Relaxed structures from a DFT study of In on Ga's site at the threading edge (a-type) dislocation in GaN (P63mc)

They can include metastable forms and reference structures, such as a clean host or a free molecule. Learned potentials proposed many of the starting structures, and made any amorphous part.

The defect in the dipole's cell (Ga339InN340, charge -2), relaxed in r2SCAN:
680
Lattice="27.1054 0 -0.0001 1.511 27.6512 -0.0001 0 0 10.3674" pbc="T T T"
Ga 19.519 1.544 0.001
Ga 16.188 1.608 0.002
Ga 22.855 1.594 0.002
Ga 12.816 1.773 0.004
Ga 26.244 1.752 0.004
Ga 2.553 1.938 0.004
Ga 9.424 1.952 0.004
Ga 5.993 2.127 0.002
Ga 17.882 4.288 0.001
Ga 21.16 4.275 0.001
Ga 24.461 4.349 0
Ga 14.593 4.385 0.001
Ga 0.707 4.508 -0.001
Ga 11.261 4.549 -0.001
Ga 4.12 4.738 0.006
Ga 7.865 4.758 0.007
Ga 19.522 7.012 0.001
Ga 22.717 7.033 0
Ga 16.335 7.075 0.001
Ga 25.907 7.143 0
Ga 13.168 7.211 0
Ga 1.944 7.351 0.001
Ga 10.042 7.405 0.002
Ga 17.975 9.809 0.002
Ga 21.073 9.774 0.001
Ga 24.164 9.85 0.002
Ga 14.912 9.945 0.004
Ga 27.193 10.043 0.003
Ga 11.897 10.133 0.006
Ga 3.011 10.376 0.001
Ga 8.969 10.418 0.003
Ga 16.498 12.696 -0.001
Ga 13.504 12.899 0.003
Ga 1.442 13.058 0.001
Ga 10.529 13.126 0.006
Ga 4.451 13.266 0.005
Ga 7.515 13.287 0.006
Ga 12.082 15.865 0.005
Ga 2.895 15.974 0.005
Ga 9.048 16.015 0.008
Ga 5.969 16.056 0.007
Ga 16.733 18.413 0.003
Ga 25.327 18.475 0
Ga 13.698 18.606 0.004
Ga 1.273 18.682 0.004
Ga 10.621 18.748 0.008
Ga 4.38 18.796 0.007
Ga 7.507 18.816 0.008
Ga 2.666 21.492 0.003
Ga 9.112 21.546 0.005
Ga 12.325 21.452 0.003
Ga 5.896 21.562 0.005
Ga 21.025 23.682 0.006
Ga 17.517 23.892 0.007
Ga 24.542 23.899 0.008
Ga 14.135 24.08 0.002
Ga 27.951 24.101 0.003
Ga 4.199 24.249 0.003
Ga 10.802 24.233 0.003
Ga 7.504 24.291 0.004
Ga 19.343 26.482 0
Ga 22.715 26.48 -0.001
Ga 15.934 26.664 0.004
Ga 26.136 26.659 0.004
Ga 2.442 26.845 0.004
Ga 12.548 26.844 0.004
Ga 5.834 27 0.003
Ga 9.172 26.999 0.003
N 19.581 18.035 1.84
N 22.511 18.074 1.842
N 18.439 21.261 1.845
N 17.976 9.809 1.947
N 21.077 9.771 1.944
N 24.172 9.848 1.945
N 27.213 10.044 1.945
N 3.036 10.373 1.93
N 8.942 10.419 1.931
N 5.988 10.65 1.908
N 19.525 12.551 1.931
N 22.578 12.566 1.93
N 16.498 12.694 1.939
N 25.589 12.759 1.935
N 13.506 12.913 1.948
N 1.44 13.062 1.94
N 10.531 13.134 1.944
N 4.44 13.291 1.935
N 7.527 13.313 1.937
N 21.046 15.267 1.908
N 18.037 15.41 1.919
N 24.038 15.448 1.913
N 15.077 15.683 1.942
N 26.984 15.777 1.937
N 12.082 15.879 1.946
N 2.893 15.988 1.942
N 9.056 16.03 1.947
N 5.973 16.067 1.946
N 16.684 18.443 1.936
N 25.383 18.496 1.934
N 13.671 18.622 1.945
N 1.303 18.696 1.943
N 4.393 18.803 1.95
N 23.56 21.193 1.869
N 15.424 21.32 1.935
N 26.644 21.359 1.929
N 2.713 21.496 1.95
N 19.52 1.529 1.966
N 16.188 1.59 1.969
N 22.856 1.572 1.968
N 26.252 1.73 1.968
N 12.807 1.759 1.968
N 2.562 1.918 1.971
N 9.415 1.937 1.972
N 5.993 2.098 1.978
N 17.88 4.276 1.963
N 21.163 4.261 1.963
N 24.47 4.332 1.964
N 14.584 4.373 1.966
N 0.729 4.495 1.968
N 11.238 4.542 1.969
N 4.167 4.712 1.977
N 7.815 4.734 1.978
N 19.523 7.004 1.956
N 22.732 7.025 1.956
N 16.322 7.071 1.958
N 25.954 7.138 1.958
N 13.119 7.212 1.961
N 2.093 7.357 1.957
N 9.89 7.416 1.959
N 5.211 7.797 1.958
N 6.78 7.809 1.959
N 14.904 9.949 1.95
N 11.877 10.144 1.951
N 7.511 18.823 1.952
N 10.615 18.759 1.951
N 9.102 21.547 1.956
N 12.28 21.461 1.951
N 5.909 21.561 1.955
N 21.023 23.64 1.982
N 17.458 23.934 1.967
N 24.58 23.904 1.969
N 14.105 24.082 1.961
N 27.98 24.096 1.961
N 4.21 24.237 1.963
N 10.792 24.226 1.963
N 7.505 24.282 1.964
N 19.343 26.463 1.972
N 22.716 26.458 1.971
N 26.149 26.641 1.967
N 15.916 26.661 1.967
N 2.452 26.826 1.966
N 12.539 26.831 1.967
N 5.833 26.981 1.97
N 9.173 26.982 1.97
Ga 21.044 17.089 2.547
Ga 17.849 0.665 2.594
Ga 21.19 0.659 2.594
Ga 14.462 0.838 2.596
Ga 24.584 0.821 2.596
Ga 0.889 1.006 2.598
Ga 11.078 1.014 2.598
Ga 4.307 1.18 2.595
Ga 7.676 1.182 2.595
Ga 16.217 3.435 2.596
Ga 19.519 3.373 2.595
Ga 22.827 3.416 2.595
Ga 12.878 3.595 2.597
Ga 26.182 3.564 2.597
Ga 2.481 3.755 2.602
Ga 9.496 3.776 2.602
Ga 5.993 3.974 2.602
Ga 17.908 6.119 2.596
Ga 21.133 6.102 2.595
Ga 14.686 6.216 2.596
Ga 24.37 6.172 2.595
Ga 0.526 6.331 2.595
Ga 11.448 6.381 2.596
Ga 3.817 6.534 2.597
Ga 8.175 6.558 2.6
Ga 19.519 8.847 2.595
Ga 16.402 8.915 2.598
Ga 22.648 8.866 2.595
Ga 25.756 8.976 2.598
Ga 13.324 9.057 2.6
Ga 1.701 9.184 2.601
Ga 10.292 9.249 2.603
Ga 4.61 9.554 2.597
Ga 7.378 9.572 2.597
Ga 17.98 11.649 2.592
Ga 21.057 11.608 2.589
Ga 24.133 11.685 2.592
Ga 14.945 11.797 2.596
Ga 27.154 11.89 2.594
Ga 11.947 11.999 2.598
Ga 3.007 12.197 2.597
Ga 8.974 12.242 2.599
Ga 5.988 12.407 2.599
Ga 19.512 14.381 2.58
Ga 22.583 14.394 2.58
Ga 16.498 14.537 2.589
Ga 25.589 14.598 2.587
Ga 13.526 14.768 2.594
Ga 1.439 14.899 2.595
Ga 10.53 14.969 2.598
Ga 4.448 15.098 2.6
Ga 7.508 15.119 2.601
Ga 18.071 17.251 2.578
Ga 24.023 17.275 2.587
Ga 15.132 17.537 2.594
Ga 26.945 17.62 2.594
Ga 12.112 17.719 2.596
Ga 2.868 17.813 2.598
Ga 5.955 17.89 2.599
Ga 9.051 17.855 2.599
Ga 22.352 19.883 2.573
In 19.996 20.05 2.608
Ga 16.931 20.283 2.58
Ga 25.153 20.325 2.601
Ga 1.154 20.524 2.587
Ga 13.822 20.459 2.587
Ga 4.324 20.631 2.593
Ga 10.674 20.591 2.593
Ga 7.503 20.653 2.595
Ga 19.094 22.93 2.592
Ga 22.921 22.886 2.594
Ga 15.733 23.126 2.583
Ga 26.338 23.156 2.585
Ga 2.575 23.319 2.59
Ga 12.416 23.287 2.589
Ga 5.868 23.392 2.593
Ga 9.138 23.379 2.593
Ga 21.029 25.522 2.591
Ga 17.578 25.741 2.595
Ga 24.475 25.721 2.592
Ga 14.191 25.907 2.593
Ga 27.892 25.918 2.593
Ga 4.171 26.072 2.594
Ga 7.504 26.121 2.594
Ga 10.829 26.063 2.594
N 22.583 19.744 4.398
N 17.911 6.122 4.549
N 21.126 6.107 4.548
N 14.709 6.215 4.549
N 24.347 6.176 4.548
N 0.448 6.322 4.545
N 11.531 6.368 4.547
N 3.563 6.492 4.527
N 8.437 6.515 4.528
N 19.515 8.835 4.54
N 16.402 8.901 4.541
N 22.642 8.854 4.539
N 13.338 9.037 4.542
N 25.742 8.96 4.538
N 1.667 9.159 4.536
N 10.332 9.224 4.54
N 4.54 9.538 4.509
N 7.453 9.555 4.51
N 17.967 11.624 4.532
N 21.056 11.585 4.528
N 24.142 11.661 4.53
N 14.93 11.769 4.537
N 27.171 11.861 4.534
N 11.939 11.974 4.541
N 3.008 12.187 4.528
N 8.978 12.232 4.531
N 5.991 12.368 4.519
N 19.499 14.343 4.512
N 22.592 14.357 4.511
N 16.47 14.498 4.526
N 25.623 14.554 4.523
N 13.506 14.739 4.538
N 1.457 14.88 4.532
N 10.517 14.953 4.539
N 4.46 15.077 4.533
N 7.501 15.099 4.535
N 21.036 17.035 4.468
N 18.021 17.188 4.5
N 24.069 17.199 4.505
N 15.11 17.51 4.534
N 26.961 17.602 4.531
N 12.096 17.702 4.542
N 2.881 17.799 4.539
N 9.041 17.842 4.543
N 5.957 17.879 4.542
N 16.862 20.281 4.523
N 25.239 20.349 4.536
N 1.196 20.526 4.541
N 13.79 20.455 4.543
N 4.339 20.633 4.546
N 10.66 20.589 4.548
N 7.503 20.654 4.548
N 17.844 0.692 4.562
N 21.193 0.688 4.562
N 14.461 0.866 4.56
N 24.587 0.858 4.559
N 0.891 1.043 4.561
N 11.076 1.044 4.562
N 4.314 1.217 4.566
N 7.671 1.217 4.566
N 19.518 3.39 4.556
N 22.826 3.437 4.556
N 16.216 3.453 4.557
N 12.884 3.611 4.558
N 26.176 3.587 4.557
N 2.47 3.773 4.565
N 9.508 3.789 4.566
N 5.995 4.036 4.578
N 19.129 22.955 4.561
N 22.914 22.952 4.56
N 15.726 23.159 4.555
N 26.352 23.205 4.555
N 2.584 23.346 4.555
N 12.408 23.308 4.555
N 5.87 23.41 4.555
N 9.134 23.395 4.555
N 21.027 25.555 4.568
N 17.579 25.767 4.561
N 24.48 25.766 4.559
N 14.185 25.943 4.558
N 27.9 25.964 4.557
N 4.178 26.107 4.56
N 7.504 26.147 4.559
N 10.821 26.093 4.56
N 19.71 19.833 4.654
Ga 4.884 7.716 5.093
Ga 7.11 7.732 5.095
Ga 22.471 18.101 5.144
Ga 25.336 18.496 5.145
Ga 19.519 1.542 5.185
Ga 16.189 1.607 5.185
Ga 22.854 1.593 5.185
Ga 12.814 1.776 5.188
Ga 26.245 1.754 5.187
Ga 2.555 1.942 5.188
Ga 9.422 1.955 5.188
Ga 5.993 2.13 5.185
Ga 17.882 4.287 5.185
Ga 21.159 4.274 5.185
Ga 24.46 4.348 5.184
Ga 14.593 4.384 5.184
Ga 0.707 4.508 5.183
Ga 11.261 4.55 5.183
Ga 4.121 4.739 5.189
Ga 7.864 4.759 5.19
Ga 19.521 7.011 5.185
Ga 22.717 7.032 5.184
Ga 16.335 7.073 5.185
Ga 25.907 7.141 5.183
Ga 13.167 7.209 5.184
Ga 1.945 7.349 5.185
Ga 10.042 7.405 5.186
Ga 17.975 9.807 5.185
Ga 21.073 9.772 5.184
Ga 24.163 9.846 5.186
Ga 14.91 9.94 5.188
Ga 27.196 10.036 5.188
Ga 11.897 10.132 5.189
Ga 3.011 10.375 5.184
Ga 8.969 10.418 5.186
Ga 5.989 10.576 5.175
Ga 19.521 12.549 5.179
Ga 22.578 12.565 5.179
Ga 16.492 12.685 5.183
Ga 25.597 12.746 5.183
Ga 13.503 12.898 5.185
Ga 1.443 13.056 5.184
Ga 10.528 13.124 5.189
Ga 4.452 13.265 5.188
Ga 7.515 13.286 5.19
Ga 21.041 15.283 5.154
Ga 18.036 15.407 5.171
Ga 24.045 15.43 5.176
Ga 15.078 15.668 5.178
Ga 26.981 15.769 5.175
Ga 12.079 15.864 5.188
Ga 2.898 15.973 5.188
Ga 9.047 16.014 5.192
Ga 5.971 16.055 5.191
Ga 19.595 18.099 5.161
Ga 16.718 18.433 5.154
Ga 13.681 18.609 5.185
Ga 1.29 18.688 5.184
Ga 10.613 18.749 5.191
Ga 4.388 18.797 5.19
Ga 7.507 18.817 5.192
Ga 18.578 21.112 5.195
Ga 23.462 21.114 5.162
Ga 15.431 21.315 5.186
Ga 26.662 21.371 5.196
Ga 2.719 21.502 5.189
Ga 9.102 21.55 5.19
Ga 12.279 21.46 5.189
Ga 5.909 21.565 5.19
Ga 21.021 23.636 5.178
Ga 17.491 23.912 5.183
Ga 24.566 23.914 5.18
Ga 14.115 24.099 5.185
Ga 27.974 24.125 5.185
Ga 10.794 24.241 5.187
Ga 4.209 24.258 5.187
Ga 7.505 24.296 5.188
Ga 19.343 26.474 5.182
Ga 22.714 26.471 5.182
Ga 15.927 26.672 5.189
Ga 26.142 26.666 5.187
Ga 2.449 26.855 5.188
Ga 12.542 26.852 5.188
Ga 5.836 27.005 5.187
Ga 9.171 27.003 5.187
N 17.88 4.275 7.147
N 21.162 4.26 7.147
N 24.47 4.332 7.148
N 14.585 4.372 7.149
N 19.523 7.004 7.14
N 22.731 7.025 7.14
N 16.322 7.071 7.142
N 25.954 7.138 7.142
N 13.119 7.211 7.145
N 2.093 7.357 7.141
N 9.891 7.416 7.143
N 5.211 7.797 7.142
N 6.78 7.809 7.143
N 17.976 9.81 7.131
N 21.077 9.772 7.128
N 24.171 9.85 7.129
N 14.904 9.949 7.135
N 27.213 10.045 7.13
N 11.877 10.144 7.135
N 3.036 10.373 7.113
N 8.942 10.419 7.115
N 5.988 10.65 7.092
N 19.525 12.553 7.115
N 22.575 12.571 7.114
N 16.498 12.695 7.125
N 25.587 12.762 7.122
N 13.506 12.913 7.131
N 1.438 13.062 7.123
N 10.531 13.134 7.128
N 4.44 13.291 7.119
N 7.526 13.313 7.121
N 21.039 15.278 7.078
N 18.038 15.414 7.106
N 24.031 15.453 7.108
N 15.077 15.681 7.124
N 26.98 15.778 7.119
N 12.082 15.879 7.131
N 2.892 15.988 7.126
N 9.056 16.03 7.131
N 5.972 16.067 7.13
N 19.567 18.076 7.091
N 22.489 18.108 7.069
N 16.677 18.44 7.103
N 25.378 18.496 7.096
N 13.668 18.624 7.129
N 1.3 18.698 7.127
N 4.392 18.803 7.134
N 7.51 18.823 7.136
N 10.614 18.76 7.135
N 18.511 21.178 7.148
N 23.519 21.176 7.112
N 15.435 21.314 7.14
N 26.635 21.357 7.148
N 2.71 21.495 7.142
N 9.103 21.547 7.143
N 12.282 21.46 7.141
N 5.908 21.56 7.143
N 17.478 23.901 7.149
N 24.58 23.903 7.147
N 14.11 24.078 7.147
N 27.978 24.096 7.147
N 4.21 24.237 7.148
N 10.793 24.225 7.148
N 7.505 24.282 7.149
N 19.519 1.526 7.15
N 16.189 1.587 7.152
N 22.855 1.571 7.151
N 26.251 1.729 7.152
N 12.81 1.755 7.153
N 2.561 1.918 7.155
N 9.415 1.936 7.156
N 5.993 2.098 7.162
N 0.729 4.495 7.152
N 11.239 4.541 7.153
N 4.167 4.712 7.161
N 7.815 4.733 7.162
N 21.026 23.625 7.154
N 19.344 26.456 7.154
N 22.715 26.453 7.154
N 15.923 26.65 7.153
N 26.148 26.64 7.151
N 2.451 26.826 7.151
N 12.54 26.829 7.152
N 5.833 26.981 7.154
N 9.174 26.982 7.154
Ga 19.905 19.942 7.528
Ga 22.143 19.953 7.59
Ga 21.037 17.087 7.729
Ga 24.018 17.292 7.741
Ga 17.848 0.661 7.777
Ga 21.189 0.657 7.776
Ga 14.466 0.83 7.78
Ga 24.584 0.82 7.78
Ga 0.888 1.006 7.782
Ga 11.079 1.012 7.782
Ga 4.307 1.179 7.78
Ga 7.677 1.182 7.78
Ga 16.217 3.433 7.779
Ga 19.519 3.371 7.779
Ga 22.827 3.414 7.779
Ga 12.879 3.592 7.781
Ga 26.182 3.564 7.78
Ga 2.481 3.755 7.786
Ga 9.496 3.776 7.786
Ga 5.993 3.974 7.786
Ga 17.908 6.118 7.779
Ga 21.133 6.102 7.779
Ga 14.686 6.215 7.78
Ga 24.37 6.172 7.779
Ga 0.526 6.331 7.779
Ga 11.449 6.38 7.78
Ga 3.817 6.534 7.782
Ga 8.175 6.558 7.784
Ga 19.519 8.847 7.779
Ga 16.403 8.915 7.781
Ga 22.648 8.866 7.779
Ga 25.755 8.977 7.782
Ga 13.324 9.057 7.784
Ga 1.7 9.184 7.786
Ga 10.292 9.249 7.787
Ga 4.61 9.555 7.78
Ga 7.378 9.572 7.781
Ga 17.98 11.649 7.776
Ga 21.057 11.609 7.773
Ga 24.13 11.688 7.775
Ga 14.945 11.797 7.78
Ga 27.153 11.892 7.779
Ga 11.948 11.999 7.781
Ga 3.006 12.198 7.78
Ga 8.973 12.242 7.783
Ga 5.988 12.407 7.783
Ga 19.514 14.383 7.76
Ga 22.572 14.4 7.761
Ga 16.498 14.538 7.772
Ga 25.585 14.603 7.771
Ga 13.526 14.767 7.777
Ga 1.437 14.9 7.775
Ga 10.53 14.969 7.782
Ga 4.447 15.098 7.783
Ga 7.507 15.119 7.785
Ga 18.049 17.248 7.754
Ga 15.129 17.536 7.767
Ga 26.937 17.623 7.763
Ga 12.11 17.719 7.779
Ga 2.865 17.813 7.779
Ga 5.954 17.89 7.783
Ga 9.05 17.856 7.783
Ga 16.937 20.259 7.774
Ga 25.119 20.308 7.759
Ga 1.148 20.52 7.781
Ga 13.826 20.456 7.777
Ga 4.322 20.63 7.781
Ga 10.676 20.59 7.78
Ga 7.503 20.652 7.781
Ga 19.132 22.906 7.772
Ga 22.918 22.909 7.761
Ga 15.742 23.123 7.769
Ga 26.332 23.16 7.772
Ga 2.572 23.319 7.776
Ga 12.419 23.287 7.775
Ga 5.867 23.392 7.778
Ga 9.138 23.379 7.778
Ga 21.028 25.518 7.767
Ga 17.586 25.719 7.777
Ga 24.475 25.72 7.776
Ga 14.194 25.904 7.779
Ga 27.891 25.917 7.779
Ga 4.17 26.071 7.779
Ga 7.504 26.121 7.779
Ga 10.83 26.062 7.779
N 21.042 16.998 9.64
N 17.842 0.696 9.744
N 21.194 0.693 9.744
N 14.464 0.859 9.743
N 24.585 0.852 9.743
N 0.888 1.036 9.745
N 11.079 1.038 9.746
N 19.518 3.392 9.74
N 22.827 3.438 9.74
N 16.215 3.453 9.74
N 12.885 3.609 9.742
N 26.176 3.585 9.741
N 2.469 3.77 9.749
N 9.509 3.787 9.75
N 17.911 6.123 9.733
N 21.127 6.108 9.732
N 14.709 6.216 9.733
N 24.347 6.177 9.731
N 0.447 6.322 9.729
N 11.532 6.367 9.731
N 3.562 6.492 9.711
N 8.437 6.514 9.712
N 19.515 8.837 9.723
N 16.402 8.902 9.725
N 22.643 8.857 9.723
N 13.339 9.04 9.726
N 25.742 8.963 9.722
N 1.664 9.163 9.72
N 10.332 9.224 9.723
N 4.54 9.538 9.692
N 7.453 9.556 9.694
N 17.967 11.626 9.715
N 21.056 11.588 9.712
N 24.142 11.665 9.713
N 14.935 11.777 9.721
N 27.162 11.874 9.718
N 11.941 11.976 9.725
N 3.006 12.189 9.712
N 8.979 12.233 9.715
N 5.99 12.37 9.703
N 19.499 14.344 9.693
N 22.591 14.362 9.693
N 16.487 14.52 9.71
N 25.599 14.587 9.708
N 13.512 14.742 9.722
N 1.45 14.884 9.715
N 10.52 14.955 9.723
N 4.457 15.079 9.717
N 7.501 15.101 9.719
N 18.066 17.237 9.68
N 24.007 17.281 9.671
N 15.134 17.513 9.715
N 26.934 17.606 9.71
N 12.109 17.705 9.726
N 2.867 17.802 9.722
N 9.045 17.845 9.727
N 5.953 17.882 9.726
N 20.236 19.859 9.655
N 21.813 19.868 9.658
N 17.087 20.24 9.72
N 24.969 20.296 9.71
N 13.873 20.45 9.732
N 28.206 20.518 9.732
N 4.308 20.633 9.734
N 10.687 20.589 9.734
N 7.501 20.654 9.734
N 19.196 22.959 9.736
N 22.862 22.96 9.734
N 15.763 23.138 9.738
N 26.311 23.178 9.738
N 2.566 23.336 9.739
N 12.423 23.3 9.739
N 5.865 23.406 9.739
N 9.138 23.392 9.739
N 21.028 25.577 9.746
N 17.591 25.749 9.744
N 24.47 25.753 9.744
N 14.195 25.929 9.743
N 27.889 25.946 9.743
N 4.174 26.1 9.744
N 7.503 26.142 9.743
N 10.825 26.087 9.744
N 4.313 1.213 9.75
N 7.672 1.214 9.75
N 5.994 4.034 9.762
Ga 4.884 7.716 10.276
Ga 7.11 7.732 10.278
Ga 19.653 18.096 10.32
Ga 22.412 18.112 10.316
Ga 18.839 21.102 10.334
Ga 23.207 21.113 10.344
Ga 5.989 10.576 10.359
Ga 19.52 12.549 10.364
Ga 22.58 12.568 10.364
Ga 25.588 12.764 10.365
Ga 21.04 15.263 10.357
Ga 18.055 15.428 10.359
Ga 24.018 15.471 10.353
Ga 15.082 15.668 10.366
Ga 26.979 15.77 10.364
Ga 15.558 21.287 10.365
Ga 26.511 21.331 10.359
